Relaxed surfaces of Zr2ScB5Na (P-3m1)

Miller indices refer to the conventional cell with roughly a = 3.2 Å, c = 26.6 Å. A slab's termination, or an adsorbate's site, needn't be the most stable one. Unless it was free, the lattice is the bulk crystal's, which may come from another functional.

A (01-11) slab (40 B, 8 Na, 8 Sc and 16 Zr atoms), relaxed in r2SCAN with the first 26 atoms held:
72
Lattice="3.1777 0 0 -1.5888 27.2763 0 0 0 25.5942" pbc="T T F"
Sc 1.589 18.545 10.945
B 1.589 0.093 10.972
B 0 7.26 11.167
B 0 23.842 11.329
B 0 3.712 11.527
B 0 20.294 11.689
B 0 0.185 11.884
Sc 1.589 9.009 11.912
B 1.589 23.935 12.242
Zr 1.589 5.567 12.261
Na 0 12.225 12.508
Zr 1.589 2.04 12.618
B 1.589 20.385 12.602
B 0 7.447 12.992
Zr 0 25.791 12.976
Na 1.589 15.607 13.087
Zr 0 22.265 13.333
B 0 3.897 13.352
B 0 0.37 13.71
Sc 0 18.823 13.683
B 1.589 7.538 13.905
B 1.589 24.12 14.067
B 1.589 3.989 14.265
B 1.589 20.571 14.427
B 1.589 0.463 14.622
Sc 0 9.287 14.65
Na 1.589 15.499 6.657
Zr 0 25.244 7.584
B 0 7.063 7.917
Zr 0 21.769 7.946
B 0 3.371 8.215
Sc 0 18.465 8.16
B 1.589 26.899 8.326
B 1.589 7.085 8.404
B 1.589 23.575 8.625
B 1.589 3.399 8.72
B 1.589 20.08 8.99
B 0 27.108 9.099
Sc 0 8.881 9.29
Na 1.589 12.154 9.288
Zr 0 5.332 9.515
B 0 23.672 9.506
Zr 0 1.672 9.851
Na 0 15.441 9.897
B 0 20.168 9.872
B 1.589 7.212 10.27
Zr 1.589 25.476 10.289
B 1.589 3.598 10.612
Zr 1.589 22.012 10.61
Zr 0 5.82 14.984
B 0 24.234 14.982
Zr 0 2.356 15.305
B 0 20.62 15.324
B 1.589 7.664 15.722
Na 1.589 12.391 15.697
Zr 1.589 26.16 15.743
B 1.589 4.159 16.089
Zr 1.589 22.5 16.08
Na 0 15.678 16.307
Sc 1.589 18.951 16.304
B 1.589 0.723 16.495
B 0 7.752 16.604
B 0 24.433 16.874
B 0 4.257 16.969
B 0 20.746 17.19
B 0 0.933 17.268
Sc 1.589 9.366 17.434
B 1.589 24.46 17.379
Zr 1.589 6.062 17.649
B 1.589 20.769 17.677
Zr 1.589 2.587 18.01
Na 0 12.333 18.937

A (10-10) slab (40 B, 8 Na, 8 Sc and 16 Zr atoms), relaxed in r2SCAN with the first 36 atoms held:
72
Lattice="3.1777 0 0 0 27.1371 0 0 0 26.9252" pbc="T T F"
B 1.589 0 11.169
B 1.589 3.545 11.169
B 1.589 7.111 11.169
Na 1.589 15.222 11.169
B 1.589 20.024 11.169
B 1.589 23.592 11.169
Zr 0 1.772 12.087
Zr 0 5.316 12.087
Sc 0 8.776 12.087
Sc 0 18.361 12.087
Zr 0 21.821 12.087
Zr 0 25.366 12.087
B 1.589 0 13.004
B 1.589 3.545 13.004
B 1.589 7.113 13.004
Na 1.589 11.915 13.004
B 1.589 20.026 13.004
B 1.589 23.593 13.004
B 0 0 13.921
B 0 3.545 13.921
B 0 7.111 13.921
Na 0 15.222 13.921
B 0 20.024 13.921
B 0 23.592 13.921
Zr 1.589 1.772 14.839
Zr 1.589 5.316 14.839
Sc 1.589 8.776 14.839
Sc 1.589 18.361 14.839
Zr 1.589 21.821 14.839
Zr 1.589 25.366 14.839
B 0 0 15.756
B 0 3.545 15.756
B 0 7.113 15.756
Na 0 11.915 15.756
B 0 20.026 15.756
B 0 23.593 15.756
B 1.589 3.495 7.85
B 1.589 7.209 7.904
Na 0 15.493 7.871
B 1.589 23.58 7.859
B 0 3.473 8.356
B 0 7.195 8.393
B 0 23.585 8.36
Zr 1.589 5.321 9.316
Zr 1.589 1.729 9.387
Sc 1.589 18.436 9.368
Zr 1.589 21.816 9.377
Zr 1.589 25.365 9.379
Sc 1.589 8.891 9.451
Na 0 12.133 9.828
B 0 3.519 10.251
B 0 7.147 10.27
B 0 20.012 10.296
B 0 23.591 10.25
B 0 27.126 10.292
B 1.589 3.564 16.646
B 1.589 7.086 16.64
B 1.589 23.606 16.636
B 1.589 0.009 16.673
B 1.589 20.026 16.66
Na 1.589 15.058 17.097
Zr 0 5.313 17.488
Sc 0 18.322 17.534
Zr 0 21.843 17.543
Zr 0 25.369 17.55
Zr 0 1.789 17.557
Sc 0 8.651 17.587
B 1.589 20.056 18.54
B 1.589 0.008 18.563
Na 1.589 11.628 19.023
B 0 20.037 19.028
B 0 0.002 19.071

A (01-13) slab (40 B, 8 Na, 8 Sc and 16 Zr atoms), relaxed in r2SCAN with the first 30 atoms held:
72
Lattice="3.1777 0 0 -1.5888 28.3652 0 0 0 25.3773" pbc="T T F"
B 0 2.857 10.702
Na 0 15.097 10.814
Sc 1.589 18.367 10.778
Sc 0 8.396 10.935
Na 1.589 11.666 10.899
B 1.589 23.906 11.011
B 0 20.227 11.171
Zr 0 25.869 11.372
B 1.589 3.124 11.58
B 1.589 27.831 11.734
Zr 0 5.086 11.942
B 1.589 20.492 12.049
B 1.589 7.072 12.296
Zr 0 22.478 12.404
B 0 28.098 12.612
B 1.589 24.44 12.766
Zr 0 1.695 12.974
B 0 7.337 13.175
B 1.589 3.658 13.335
Na 1.589 15.898 13.447
Sc 0 19.168 13.411
Na 0 12.467 13.532
Sc 1.589 9.197 13.568
B 0 24.707 13.643
B 1.589 21.028 13.804
Zr 1.589 26.67 14.005
B 0 3.925 14.213
B 1.589 0.267 14.367
Zr 1.589 5.887 14.575
B 0 21.293 14.682
Na 1.589 14.622 7.61
Zr 0 0.147 7.788
Sc 0 18.037 7.784
B 1.589 23.019 7.809
Na 0 10.779 7.922
B 0 5.74 8.102
Sc 1.589 7.353 8.126
B 1.589 1.876 8.194
B 0 23.159 8.29
B 1.589 19.38 8.709
Zr 1.589 25.148 8.774
B 0 2.266 8.9
B 0 27.072 9.133
Zr 1.589 4.225 9.243
B 0 19.692 9.462
B 0 6.231 9.734
Zr 1.589 21.654 9.736
B 1.589 27.338 9.976
B 0 23.651 10.125
Zr 1.589 0.882 10.398
B 1.589 6.53 10.56
B 0 7.844 14.932
Zr 1.589 23.301 14.972
B 0 0.532 15.25
B 0 25.208 15.404
Zr 1.589 2.549 15.641
B 1.589 8.056 15.788
B 0 4.495 16.009
Sc 1.589 20.083 16.091
B 1.589 25.47 16.247
Na 0 16.808 16.446
B 0 21.915 16.441
Sc 0 9.87 16.521
Na 1.589 13.369 16.586
Zr 0 27.399 16.607
B 1.589 4.83 16.742
B 0 1.031 17.081
B 1.589 22.279 17.164
Zr 0 6.635 17.256
B 1.589 8.475 17.45
B 1.589 1.175 17.563
Zr 0 24.025 17.583

A (10-13) slab (40 B, 8 Na, 8 Sc and 16 Zr atoms), relaxed in r2SCAN with the first 26 atoms held:
72
Lattice="3.1777 0 0 1.5888 28.3652 0 0 0 25.2829" pbc="T T F"
Zr 1.589 23.466 10.809
B 1.589 17.822 11.01
Sc 1.589 5.993 11.247
B 3.178 21.503 11.171
Sc 3.178 15.964 11.403
B 1.589 0.454 11.479
B 3.178 4.135 11.64
Zr 1.589 26.856 11.841
B 1.589 21.236 12.048
Na 3.178 12.427 12.245
B 3.178 24.894 12.203
Zr 3.178 19.274 12.41
B 1.589 3.867 12.517
B 1.589 17.29 12.766
Zr 3.178 1.882 12.872
Na 3.178 8.73 13.038
B 1.589 24.627 13.08
B 3.178 28.286 13.234
Zr 3.178 22.665 13.442
B 3.178 17.021 13.643
B 1.589 20.702 13.804
Sc 3.178 5.192 13.879
Sc 1.589 15.163 14.036
B 1.589 28.018 14.112
B 1.589 3.334 14.273
Zr 3.178 26.055 14.473
Na 3.178 9.738 6.822
Zr 3.178 3.385 7.689
B 1.589 18.696 7.868
B 1.589 26.102 7.958
B 1.589 1.666 8.105
Zr 3.178 24.338 8.142
B 3.178 18.59 8.336
Sc 3.178 6.592 8.501
B 1.589 22.452 8.64
B 3.178 1.267 8.807
Sc 1.589 16.643 8.852
B 1.589 4.883 9.06
Na 1.589 13.198 9.092
Zr 3.178 27.629 9.1
B 3.178 22.104 9.342
B 1.589 25.685 9.625
Zr 1.589 20.146 9.744
B 3.178 4.588 9.882
Na 1.589 9.533 9.998
B 3.178 18.08 10.142
Zr 1.589 2.674 10.304
B 3.178 25.419 10.465
B 3.178 0.7 10.587
B 3.178 20.456 14.696
B 1.589 24.103 14.818
Zr 1.589 18.483 14.979
B 3.178 3.076 15.141
Na 1.589 11.623 15.285
B 3.178 16.568 15.401
Zr 1.589 1.01 15.539
B 3.178 23.837 15.658
B 1.589 27.417 15.941
Na 1.589 7.959 16.191
B 1.589 16.273 16.223
Zr 1.589 21.893 16.183
Sc 1.589 4.513 16.431
B 3.178 19.89 16.476
B 3.178 27.069 16.643
Sc 3.178 14.564 16.782
B 3.178 2.567 16.947
Zr 1.589 25.184 17.141
B 1.589 19.49 17.178
B 3.178 23.419 17.325
B 1.589 2.461 17.415
Zr 3.178 17.771 17.594
Na 3.178 11.418 18.461

A (01-13) slab (40 B, 8 Na, 8 Sc and 16 Zr atoms), relaxed in r2SCAN with the first 28 atoms held:
72
Lattice="3.1777 0 0 -1.5888 28.3652 0 0 0 25.2839" pbc="T T F"
Zr 1.589 2.496 10.81
B 1.589 8.138 11.011
B 0 4.459 11.171
Sc 1.589 19.969 11.247
Na 0 16.699 11.283
Sc 0 9.998 11.404
Na 1.589 13.268 11.368
B 1.589 25.508 11.48
B 0 21.829 11.64
Zr 0 27.471 11.841
B 1.589 4.726 12.049
B 0 1.068 12.203
Zr 0 6.688 12.411
B 1.589 22.094 12.518
B 1.589 8.674 12.766
Zr 0 24.08 12.873
B 1.589 1.335 13.081
B 1.589 26.042 13.235
Zr 0 3.297 13.443
B 0 8.939 13.644
B 1.589 5.26 13.804
Na 1.589 17.5 13.916
Sc 0 20.77 13.88
Sc 1.589 10.799 14.037
Na 0 14.069 14.001
B 0 26.309 14.113
B 1.589 22.63 14.273
Zr 1.589 28.272 14.474
Zr 0 22.569 7.696
B 1.589 7.269 7.869
B 0 28.224 7.959
Zr 0 1.624 8.142
Na 1.589 16.017 8.075
B 1.589 24.292 8.105
B 0 7.374 8.336
Na 0 12.551 8.356
B 1.589 3.509 8.64
Sc 0 19.335 8.572
B 0 24.692 8.807
Sc 1.589 9.326 8.855
B 1.589 21.072 9.06
Zr 1.589 26.698 9.1
B 0 3.858 9.342
B 1.589 0.276 9.625
Zr 1.589 5.816 9.745
B 0 21.371 9.885
B 0 7.882 10.143
Zr 1.589 23.286 10.305
B 0 0.543 10.466
B 0 25.261 10.587
B 0 5.507 14.697
B 1.589 1.86 14.818
Zr 1.589 7.482 14.979
B 0 22.886 15.141
B 0 9.397 15.398
Zr 1.589 24.952 15.538
B 0 2.127 15.659
B 0 26.91 15.942
Zr 1.589 4.07 16.184
B 1.589 9.696 16.224
Sc 1.589 21.442 16.428
B 0 6.076 16.477
B 1.589 27.259 16.644
Sc 0 11.433 16.712
Na 0 18.217 16.928
B 0 23.395 16.948
Zr 1.589 0.779 17.142
B 1.589 6.476 17.179
Na 1.589 14.751 17.209
B 0 2.545 17.325
B 1.589 23.499 17.415
Zr 0 8.2 17.588
